Relaxed point defects in AuK3O2 (Ibam)

Each is one defect in a periodic cell, named by the atoms that it adds and removes. Nearby atoms may have rearranged, and its site needn't be the most stable one. Unless it was free, the lattice is the bulk crystal's, which may come from another functional.

K in place of one O atom (Au10K31O19, charge +2, atomic moments summing to 0.6 μB), loosely relaxed in r2SCAN:
60
Lattice="8.95 -5.8579 3.5006 8.95 5.8579 3.5006 -2.9833 -5.8579 10.5018" pbc="T T T"
K 3.118 -0.33 2.097
O 7.468 4.384 3.392
O 1.402 -1.476 3.523
O 7.463 -1.498 3.51
Au 6.016 -0.043 3.52
O 4.532 1.387 3.464
K 8.985 -3.085 5.104
K -0.173 -2.708 5.054
K 6.006 -5.842 5.242
K 5.89 2.791 5.221
K 8.9 3.091 5.173
K 5.91 -2.734 5.266
K 2.911 0.062 5.302
K 11.842 2.55 5.344
K 2.888 -3.035 5.351
K 8.847 -0.039 5.37
K 12.047 -2.619 5.859
Au 8.987 -5.795 6.924
O 7.567 -4.329 6.857
O 4.379 -1.375 7.017
Au 5.833 0.078 6.99
O 7.308 1.508 6.971
Au 2.979 -5.799 7.052
O 13.38 1.473 7.116
O 1.472 -4.393 7.181
Au 11.886 0.075 7.224
O 10.397 -1.335 7.255
K 5.965 -5.757 8.637
K 5.984 -2.744 8.566
K 8.894 -2.988 8.71
K 8.806 0.142 8.729
K 3.106 -3.059 8.784
K 11.838 -2.736 8.999
O 7.383 -7.161 10.307
O 7.251 -1.398 10.305
Au 8.835 -5.7 10.366
K 0.57 -4.365 10.376
O 1.481 -7.184 10.502
Au 3.109 -5.892 10.513
O 4.529 -4.431 10.501
O 10.331 -4.317 10.532
O 13.386 -1.372 10.513
Au 5.814 0.046 10.468
K 9.11 -8.303 11.71
K 9.026 -0.458 11.807
K 5.95 -8.878 12.095
K 6.026 -2.806 12.069
K 14.796 -3.031 12.221
K 2.918 -8.619 12.296
K 5.96 -5.864 12.273
K 11.83 -5.841 12.283
K 3.1 -3.151 12.304
K 11.902 -2.693 12.298
K 8.982 -3.371 12.538
Au 6.014 -0.06 13.805
O 13.302 -4.365 14.043
O 10.201 -7.697 14.071
Au 8.805 -6.184 14.108
O 7.463 -4.652 14.135
K 11.807 -5.885 15.754

Au in place of one O atom (Au11K30O19, charge -1), loosely relaxed in r2SCAN:
60
Lattice="8.95 -5.8579 3.5006 8.95 5.8579 3.5006 -2.9833 -5.8579 10.5018" pbc="T T T"
K 3.272 -0.157 1.977
O 6.99 4.021 3.433
O 1.462 -1.425 3.485
O 7.525 -1.471 3.59
Au 6.011 -0.109 3.678
O 4.504 1.288 3.729
K 0.007 -2.769 5.133
K 8.89 3.271 5.09
K 11.909 2.739 5.238
K 3.04 -2.983 5.278
K 6.032 -2.897 5.297
K 2.937 -0.026 5.338
K 9.007 0.105 5.262
K 8.971 -2.945 5.405
K 12.194 -2.32 5.399
K 5.925 2.674 5.354
O 1.625 -4.366 6.925
Au 17.454 0.062 6.898
Au 8.962 -5.819 7.003
O 7.492 -4.386 7.042
O 4.551 -1.503 7.021
Au 6.026 -0.068 7.026
O 7.47 1.404 7.049
O 10.431 -1.334 7.116
Au 11.877 0.127 7.138
O 13.379 1.505 7.056
K 5.947 -5.857 8.667
K 8.938 -2.995 8.746
K 11.939 -2.8 8.706
K 14.891 -0.09 8.693
K 5.958 -2.795 8.825
K 8.925 0.054 8.804
K 2.965 -3.191 8.896
O 7.466 -7.213 10.342
Au 8.913 -5.753 10.374
Au 11.998 0.007 10.427
O 1.603 -7.448 10.543
Au 3.088 -6.032 10.509
O 4.503 -4.531 10.487
O 10.405 -4.342 10.458
O 13.385 -1.494 10.48
O 7.454 -1.439 10.529
Au 5.998 0.022 10.512
K 9.149 -8.365 11.949
K 5.958 -8.821 12.074
K 9.278 -0.124 12.082
K 12.017 -5.842 12.183
K 8.892 -3.068 12.215
K 14.914 -3.08 12.203
K 11.929 -2.838 12.24
K 5.997 -5.827 12.271
K 2.898 -3.453 12.285
K 5.854 -2.676 12.289
K 3.03 -8.737 12.396
O 10.442 -7.097 13.834
Au 8.941 -5.721 13.894
O 13.473 -4.41 13.939
Au 7.788 -10.222 14.026
O 7.426 -4.319 13.962
K 11.87 -5.925 15.714

Au in place of one O atom (Au11K30O19, charge -2, atomic moments summing to 0.6 μB), relaxed in r2SCAN:
60
Lattice="8.95 -5.8579 3.5006 8.95 5.8579 3.5006 -2.9833 -5.8579 10.5018" pbc="T T T"
K 3.318 -0.223 2
O 6.862 3.95 3.399
O 1.454 -1.401 3.499
O 7.51 -1.422 3.624
Au 5.982 -0.086 3.712
O 4.457 1.304 3.753
K 8.938 3.52 4.921
K -0.018 -2.79 5.066
K 11.91 2.706 5.216
K 3.017 -2.985 5.303
K 6.027 -2.91 5.311
K 8.981 0.174 5.294
K 8.975 -2.919 5.365
K 12.185 -2.341 5.447
K 2.931 -0.031 5.354
K 5.952 2.642 5.375
O 1.609 -4.382 6.942
Au 8.961 -5.786 7.025
O 4.499 -1.542 7.048
O 7.489 -4.358 7.057
O 10.403 -1.338 7.132
Au 5.977 -0.1 7.072
O 7.424 1.363 7.122
O 13.341 1.511 7.074
Au 11.839 0.134 7.159
K 5.946 -5.862 8.637
K 14.896 -0.108 8.636
K 8.936 -2.977 8.747
K 11.948 -2.801 8.709
K 5.942 -2.817 8.839
K 8.908 0.047 8.837
K 2.938 -3.219 8.924
O 7.463 -7.227 10.304
Au 8.91 -5.766 10.349
Au 11.996 -0.001 10.427
Au 3.124 -6.089 10.506
O 4.512 -4.559 10.474
Au -1.058 -4.381 10.53
O 10.398 -4.343 10.457
O 13.389 -1.498 10.477
O 7.436 -1.443 10.525
Au 5.975 0.022 10.506
O 1.651 -7.514 10.562
K 9.128 -8.397 11.918
K 5.97 -8.783 12.027
K 9.307 -0.202 12.089
K 11.975 -5.869 12.199
K 8.849 -3.106 12.212
K 14.885 -3.07 12.209
K 11.915 -2.874 12.221
K 5.984 -5.807 12.292
K 2.852 -3.518 12.254
K 5.79 -2.596 12.302
K 3.065 -8.782 12.463
Au 5.475 -11.373 13.802
O 10.42 -7.163 13.832
Au 8.913 -5.776 13.896
O 13.446 -4.416 13.913
O 7.42 -4.334 13.963
K 11.824 -5.959 15.719
